Relaxed structures from a DFT study of Ga(NMe2)3 adsorbed on fluorinated bixbyite In2O3(111), with 10.1 F per nm²

They can include metastable forms and reference structures, such as a clean host or a free molecule. Learned potentials proposed many of the starting structures, and made any amorphous part.

A slab (C6F18GaH18In48N3O63), relaxed in r2SCAN+rVV10 with the first 40 atoms held:
157
Lattice="14.3236 0 0 -7.1618 12.4046 0 0 0 33" pbc="T T F"
O -0.072 6.263 5
O 1.769 9.211 5
O -1.705 9.331 5
O 3.417 6.011 5.369
O -3.668 6.436 5.37
O 0.243 12.359 5.369
O 10.505 0.03 5.508
O 8.788 2.981 5.468
O 1.933 3.287 5.507
O 5.347 3.3 5.468
O 7.343 6.12 5.468
O 9.039 9.083 5.508
In -0.003 8.268 5.784
In 6.966 1.944 5.857
In 9.152 5.06 5.857
In 5.36 5.396 5.857
In -1.804 5.543 5.966
In 3.259 8.071 5.965
In -1.462 11.191 5.966
In 10.611 2.016 6.104
In 3.6 2.203 6.105
In 1.517 5.307 6.093
In 7.268 8.181 6.105
In -3.327 8.433 6.094
In 1.802 11.065 6.093
In 0.326 2.225 6.333
In -5.4 11.005 6.333
In 5.066 11.575 6.333
O 1.904 0.682 6.372
O 12.775 1.308 6.37
O 6.798 10.41 6.373
O 5.116 0.781 6.595
O 11.085 4.04 6.595
O 5.277 7.579 6.595
O -0.346 4.232 6.854
O 3.665 9.989 6.854
O -3.326 10.585 6.854
O 1.596 7.308 7.069
O -1.633 7.364 7.07
O 0.03 10.133 7.069
O 7.218 2.231 7.915
O 8.784 5.152 7.911
O 5.385 5.055 7.959
O 10.55 1.813 8.201
O 3.447 2.389 8.233
O 7.453 8.174 8.226
O -3.924 8.305 8.348
O 1.978 11.615 8.326
O 1.926 4.892 8.444
O 0.306 2.007 8.496
O -5.616 11.151 8.488
O 5.316 11.674 8.458
In 10.51 4.047 8.744
In 2.051 0.843 8.796
In 5.345 1.309 8.777
In 12.573 1.348 8.758
In 5.586 7.072 8.823
In 6.852 10.176 8.781
In 7.138 4.089 8.956
In 0 4.184 9.006
In -3.586 10.303 8.986
In 3.548 10.327 8.951
In 8.724 1.166 9.052
In 1.789 6.96 9.148
In 8.937 6.951 9.106
In -2.054 7.394 9.126
In 0.248 10.484 9.121
In 3.791 4.267 9.275
O -1.947 3.393 9.534
O 5.16 9.038 9.498
O -3.278 12.356 9.533
O 6.863 0.11 9.603
O -0.26 6.304 9.636
O -1.598 9.489 9.558
O 10.79 5.932 9.728
O 1.819 9.03 9.702
O 8.919 3.25 9.921
O 7.096 5.929 9.938
O 3.81 6.423 9.879
O 5.499 3.101 9.979
O 12.712 0.913 10.857
O 1.686 0.962 10.923
O 7.176 10.424 10.904
O 3.699 10.816 10.996
O 9.108 0.859 11.111
O 0.15 3.954 11.209
O 8.839 7.556 11.161
O -3.83 10.201 11.154
O 3.308 3.95 11.397
F 1.726 6.403 11.436
O -2.025 7.48 11.467
O 0.164 10.593 11.461
F 5.849 7.472 11.635
In -1.646 2.925 11.665
In -1.686 9.49 11.735
In 5.326 9.53 11.722
In -3.614 12.266 11.74
In 7.217 0.221 11.813
In -0.357 6.151 11.816
In 7.189 12.341 11.766
O 5.322 0.968 11.936
In 10.549 6.475 11.934
In 1.98 9.608 11.861
In 9.169 2.929 12.033
F 7.139 3.566 12.028
In 7.453 5.978 12.006
In 10.886 0.184 12.061
In 1.692 2.853 12.08
In 3.773 6.467 12.06
In 5.073 3.01 12.161
F -2.243 4.91 12.151
In 8.782 9.371 12.167
O 9.277 4.97 12.404
F 5.433 5.195 12.41
O 3.601 8.525 12.438
F 0.281 8.263 12.468
O 11.028 2.189 12.667
F -0.054 1.79 12.948
F -5.487 11.449 12.927
F 5.494 11.583 12.941
F 3.017 1.495 13.057
F -2.191 10.974 13.065
F -4.052 8.261 13.249
F 6.955 9.307 13.195
F 2.324 11.337 13.184
F 7.97 1.535 13.32
F -0.235 5.572 13.698
F 7.534 6.671 13.864
F 2.011 3.773 13.962
N 3.55 6.19 14.27
N 5.027 3.228 14.43
H 1.417 6.309 14.365
H 6.509 4.789 14.454
H 5.642 6.644 14.534
H 2.28 7.867 14.462
H 5.643 1.216 14.72
H 7.129 3.144 14.69
H 4.537 8.002 14.738
C 2.294 6.817 14.759
C 6.307 3.826 14.91
Ga 3.517 4.359 14.929
C 4.667 6.934 14.918
H 3.912 1.492 14.984
C 4.903 1.912 15.12
H 2.271 6.774 15.853
H 6.272 3.964 15.995
H 4.635 6.769 16.002
H 0.925 4.486 16.094
H 5.096 2.038 16.188
N 2.935 4.256 16.678
C 1.515 4.163 16.951
H 1.211 3.134 17.199
H 4.808 4.013 17.599
C 3.747 3.865 17.802
H 1.251 4.795 17.811
H 3.599 2.81 18.085
H 3.495 4.469 18.685

A slab (C6F18GaH18In48N3O63), relaxed in r2SCAN+rVV10 with the first 40 atoms held:
157
Lattice="14.3236 0 0 -7.1618 12.4046 0 0 0 33" pbc="T T F"
O -0.072 6.263 5
O 1.769 9.211 5
O -1.705 9.331 5
O 3.417 6.011 5.369
O -3.668 6.436 5.37
O 0.243 12.359 5.369
O 10.505 0.03 5.508
O 8.788 2.981 5.468
O 1.933 3.287 5.507
O 5.347 3.3 5.468
O 7.343 6.12 5.468
O 9.039 9.083 5.508
In -0.003 8.268 5.784
In 6.966 1.944 5.857
In 9.152 5.06 5.857
In 5.36 5.396 5.857
In -1.804 5.543 5.966
In 3.259 8.071 5.965
In -1.462 11.191 5.966
In 10.611 2.016 6.104
In 3.6 2.203 6.105
In 1.517 5.307 6.093
In 7.268 8.181 6.105
In -3.327 8.433 6.094
In 1.802 11.065 6.093
In 0.326 2.225 6.333
In -5.4 11.005 6.333
In 5.066 11.575 6.333
O 1.904 0.682 6.372
O 12.775 1.308 6.37
O 6.798 10.41 6.373
O 5.116 0.781 6.595
O 11.085 4.04 6.595
O 5.277 7.579 6.595
O -0.346 4.232 6.854
O 3.665 9.989 6.854
O -3.326 10.585 6.854
O 1.596 7.308 7.069
O -1.633 7.364 7.07
O 0.03 10.133 7.069
O 7.218 2.23 7.915
O 8.784 5.152 7.911
O 5.385 5.054 7.959
O 10.55 1.813 8.201
O 3.447 2.389 8.233
O 7.452 8.174 8.226
O -3.924 8.305 8.348
O 1.978 11.615 8.326
O 1.926 4.891 8.444
O 0.306 2.007 8.496
O -5.616 11.15 8.488
O 5.316 11.674 8.459
In 10.509 4.046 8.744
In 2.051 0.842 8.795
In 5.345 1.308 8.777
In 12.573 1.348 8.758
In 5.586 7.072 8.822
In 6.852 10.176 8.782
In 7.138 4.089 8.957
In -0.001 4.185 9.005
In -3.586 10.303 8.986
In 3.548 10.328 8.951
In 8.723 1.166 9.053
In 1.788 6.96 9.147
In 8.936 6.951 9.106
In -2.055 7.394 9.126
In 0.248 10.484 9.121
In 3.791 4.266 9.275
O -1.947 3.393 9.534
O 5.16 9.038 9.499
O -3.278 12.355 9.533
O 6.863 0.11 9.604
O -0.26 6.304 9.636
O -1.598 9.489 9.558
O 10.79 5.932 9.728
O 1.819 9.03 9.703
O 8.919 3.25 9.921
O 7.096 5.928 9.938
O 3.809 6.423 9.879
O 5.498 3.1 9.979
O 12.712 0.913 10.857
O 1.685 0.96 10.922
O 7.176 10.424 10.904
O 3.698 10.816 10.997
O 9.107 0.859 11.113
O 0.15 3.954 11.208
O 8.838 7.555 11.162
O -3.83 10.2 11.154
O 3.308 3.95 11.397
F 1.725 6.404 11.436
O -2.025 7.48 11.468
O 0.163 10.593 11.461
F 5.849 7.472 11.636
In -1.647 2.925 11.665
In -1.687 9.489 11.735
In 5.326 9.53 11.723
In -3.614 12.266 11.74
In 7.216 0.22 11.815
In -0.358 6.152 11.817
In 7.189 12.34 11.766
O 5.321 0.967 11.936
In 10.548 6.474 11.934
In 1.98 9.608 11.862
In 9.169 2.929 12.034
F 7.138 3.566 12.027
In 7.452 5.978 12.005
In 10.885 0.184 12.062
In 1.692 2.851 12.075
In 3.772 6.467 12.059
In 5.073 3.008 12.163
F -2.243 4.91 12.153
In 8.782 9.371 12.168
O 9.276 4.97 12.406
F 5.432 5.194 12.409
O 3.6 8.524 12.442
F 0.28 8.262 12.47
O 11.027 2.189 12.667
F -0.053 1.791 12.948
F -5.487 11.449 12.927
F 5.494 11.584 12.943
F 3.017 1.497 13.055
F -2.193 10.974 13.065
F -4.052 8.26 13.25
F 6.955 9.307 13.196
F 2.323 11.338 13.185
F 7.969 1.536 13.32
F -0.23 5.568 13.697
F 7.532 6.672 13.864
F 2.011 3.778 13.955
N 3.55 6.189 14.274
N 5.029 3.228 14.43
H 1.416 6.29 14.395
H 6.499 4.801 14.456
H 5.642 6.657 14.522
H 2.265 7.858 14.454
H 7.131 3.157 14.672
H 5.689 1.241 14.773
C 2.294 6.813 14.768
H 4.528 8.005 14.751
C 6.307 3.833 14.905
Ga 3.513 4.35 14.925
C 4.669 6.935 14.918
H 3.938 1.469 14.956
C 4.91 1.918 15.13
H 2.283 6.792 15.863
H 6.28 3.962 15.991
H 4.653 6.76 16.001
H 0.901 4.256 16.071
H 5.046 2.064 16.205
N 2.916 4.136 16.658
C 1.512 4.275 16.974
H 1.3 5.214 17.509
H 1.184 3.454 17.627
H 4.814 4.085 17.561
C 3.761 4.193 17.823
H 3.65 5.143 18.373
H 3.51 3.388 18.529
